Relaxed surfaces of PrPtSb (P-6m2)

Miller indices refer to the conventional cell with roughly a = 4.5 Å, c = 4.2 Å. A slab's termination, or an adsorbate's site, needn't be the most stable one. Unless it was free, the lattice is the bulk crystal's, which may come from another functional.

A (10-11) slab (5 Pr, 5 Pt and 5 Sb atoms), relaxed in r2SCAN with the first 3 atoms held:
15
Lattice="4.5386 0 0 2.2693 5.7523 0 0 0 27.996" pbc="T T F"
Pt 4.539 1.019 13.52
Pr 2.269 3.447 13.998
Sb 2.269 0.124 14.476
Sb 2.269 5.276 8.266
Pt 2.269 0.808 8.366
Pr 4.539 2.917 8.403
Pt 2.269 3.688 10.474
Pr 2.269 0.354 11.134
Sb 4.539 2.843 11.641
Pt 4.539 4.115 16.414
Pr 4.539 0.789 16.898
Sb 2.269 3.189 17.316
Pt 2.269 1.387 19.228
Pr 4.539 3.916 19.582
Sb 4.539 0.555 20.275

A (11-22) slab (10 Pr, 10 Pt and 10 Sb atoms), relaxed in r2SCAN:
30
Lattice="6.1837 0 0 0 7.8611 0 0 0 29.4317" pbc="T T F"
Sb 4.883 2.544 7.532
Pr 1.691 3.859 8.061
Pt 4.772 5.072 8.27
Sb 2.893 6.756 9.008
Pt 3.197 1.494 9.331
Pr 6.02 0.012 9.372
Pt 1.543 5.293 10.803
Pr 4.492 3.939 10.862
Sb 1.417 2.623 10.954
Pr 2.863 7.845 12.346
Pt 5.904 1.265 12.403
Sb 5.954 6.509 12.38
Pt 4.281 5.227 13.937
Sb 4.295 2.608 13.989
Pr 1.195 3.913 13.971
Sb 2.597 6.538 15.443
Pt 2.611 1.297 15.495
Pr 5.698 7.844 15.461
Pt 0.988 5.196 17.028
Sb 0.938 2.578 17.052
Pr 4.029 3.914 17.086
Sb 5.475 6.554 18.478
Pr 2.4 0.008 18.57
Pt 5.349 1.363 18.628
Pr 0.872 3.942 20.059
Pt 3.695 5.425 20.1
Sb 3.999 2.826 20.424
Pt 2.12 1.141 21.162
Pr 5.201 7.79 21.37
Sb 2.009 6.475 21.899

A (0001) slab (8 Pr, 8 Pt and 8 Sb atoms), relaxed in r2SCAN:
24
Lattice="4.5386 0 0 0 7.8611 0 0 0 32.3599" pbc="T T F"
Pr 0 7.736 8.276
Sb 2.269 1.484 9.542
Sb 0 5.129 9.783
Pt 0 2.539 10.132
Pt 2.269 6.627 10.058
Pr 2.269 3.935 11.938
Pr 0 0.002 11.994
Sb 2.269 1.329 13.996
Sb 0 5.246 14.027
Pt 0 2.626 14.25
Pt 2.269 6.569 14.208
Pr 0 0.01 16.186
Pr 2.269 3.941 16.174
Pt 2.269 6.556 18.11
Pt 0 2.639 18.152
Sb 2.269 1.315 18.333
Sb 0 5.26 18.364
Pr 0 0.004 20.422
Pr 2.269 3.932 20.366
Pt 2.269 6.469 22.228
Pt 0 2.697 22.302
Sb 2.269 1.198 22.577
Sb 0 5.414 22.818
Pr 2.269 3.806 24.084

A (10-12) slab (18 Pr, 18 Pt and 18 Sb atoms), relaxed in r2SCAN with the first 28 atoms held:
54
Lattice="8.9127 0 0 0 9.0772 0 0 0 32.2298" pbc="T T F"
Pt 5.28 0 12.102
Pt 5.28 4.539 12.102
Sb 4.124 2.269 12.719
Sb 4.124 6.808 12.719
Pr 7.425 2.269 13.337
Pr 7.425 6.808 13.337
Pt 1.813 2.269 13.954
Pt 1.813 6.808 13.954
Sb 0.658 0 14.571
Sb 0.658 4.539 14.571
Pr 3.958 0 15.189
Pr 3.958 4.539 15.189
Pt 7.259 0 15.806
Pt 7.259 4.539 15.806
Sb 6.103 2.269 16.424
Sb 6.103 6.808 16.424
Pr 0.492 2.269 17.041
Pr 0.492 6.808 17.041
Pt 3.792 2.269 17.658
Pt 3.792 6.808 17.658
Sb 2.637 0 18.276
Sb 2.637 4.539 18.276
Pr 5.937 0 18.893
Pr 5.937 4.539 18.893
Pt 0.326 0 19.511
Pt 0.326 4.539 19.511
Sb 8.083 2.269 20.128
Sb 8.083 6.808 20.128
Pr 0.369 0 8.091
Sb 2.153 2.405 8.616
Sb 2.155 6.674 8.618
Pt 3.244 0.001 8.998
Pt 3.49 4.538 9.086
Pr 5.315 2.3 9.808
Pr 5.316 6.776 9.809
Pt 8.888 2.207 10.228
Pt 8.889 6.871 10.229
Sb 7.468 0 10.64
Sb 7.592 4.539 10.605
Pr 1.939 0 11.526
Pr 1.909 4.538 11.452
Pr 2.496 2.27 20.813
Pr 2.581 6.807 20.856
Pt 5.748 6.807 21.252
Pt 5.691 2.271 21.373
Sb 4.791 4.618 22.257
Sb 4.791 8.999 22.252
Pr 8.11 4.566 22.472
Pr 8.111 9.05 22.471
Pt 2.231 0.099 23.017
Pt 2.23 4.439 23.017
Sb 1.151 6.808 23.773
Sb 0.944 2.269 24.029
Pr 4.03 2.268 24.159
